Relaxed crystal structures

AgTiF6 (P-1), relaxed in HSE06:
{"group": "P-1", "cell": {"a": 5.391, "b": 5.627, "c": 5.818, "alpha": 94.7, "beta": 117.66, "gamma": 118.74}, "sites": [["Ag", "1a", 0, 0, 0], ["Ti", "1g", 0, 0.5, 0.5], ["F", "2i", 0.0844, 0.3491, 0.2638], ["F", "2i", 0.0918, 0.2942, 0.7106], ["F", "2i", 0.4725, 0.8253, 0.7351]]}

MgCoF6 (R-3), relaxed in HSE06:
{"group": "R-3", "cell": {"a": 5.266, "c": 13.226}, "sites": [["Mg", "3a", 0, 0, 0], ["Co", "3b", 0, 0, 0.5], ["F", "18f", 0.0145, 0.4391, 0.2466]]}

MgCoF6 (R-3), relaxed in HSEsol:
{"group": "R-3", "cell": {"a": 5.171, "c": 13.111}, "sites": [["Mg", "3a", 0, 0, 0], ["Co", "3b", 0, 0, 0.5], ["F", "18f", 0.0146, 0.4266, 0.2467]]}

Li2Fe3F8 (P-1), relaxed in HSE06:
{"group": "P-1", "cell": {"a": 5.314, "b": 5.696, "c": 5.791, "alpha": 73.97, "beta": 90.09, "gamma": 62.12}, "sites": [["Li", "2i", 0.4614, 0.0883, 0.242], ["Fe", "1a", 0, 0, 0], ["Fe", "2i", 0.236, 0.5256, 0.6402], ["F", "2i", 0.2218, 0.2689, 0.4542], ["F", "2i", 0.2274, 0.2236, 0.9368], ["F", "2i", 0.2705, 0.769, 0.8102], ["F", "2i", 0.3135, 0.7549, 0.3176]]}

Li2Fe3F8 (C2/m), relaxed in HSE06:
{"group": "C2/m", "cell": {"a": 9.892, "b": 5.982, "c": 5.399, "beta": 99.88}, "sites": [["Li", "4i", 0.6995, 0, 0.5708], ["Fe", "2c", 0, 0, 0.5], ["Fe", "4g", 0, 0.2599, 0], ["F", "8j", 0.1244, 0.2301, 0.3593], ["F", "4i", 0.1067, 0, 0.863], ["F", "4i", 0.607, 0, 0.8452]]}

AgSnF6 (P-1), relaxed in HSE06:
{"group": "P-1", "cell": {"a": 5.424, "b": 5.615, "c": 5.68, "alpha": 63.13, "beta": 89.75, "gamma": 61.58}, "sites": [["Ag", "1a", 0, 0, 0], ["Sn", "1f", 0.5, 0, 0.5], ["F", "2i", 0.1542, 0.0992, 0.2628], ["F", "2i", 0.2597, 0.1077, 0.7447], ["F", "2i", 0.3916, 0.4325, 0.2815]]}

AgZrF6 (P-1), relaxed in r2SCAN:
{"group": "P-1", "cell": {"a": 5.295, "b": 5.25, "c": 6.134, "alpha": 92.57, "beta": 118.07, "gamma": 118.6}, "sites": [["Ag", "1a", 0, 0, 0], ["Zr", "1g", 0, 0.5, 0.5], ["F", "2i", 0.1217, 0.3808, 0.2608], ["F", "2i", 0.1464, 0.2735, 0.7226], ["F", "2i", 0.4949, 0.8884, 0.7365]]}
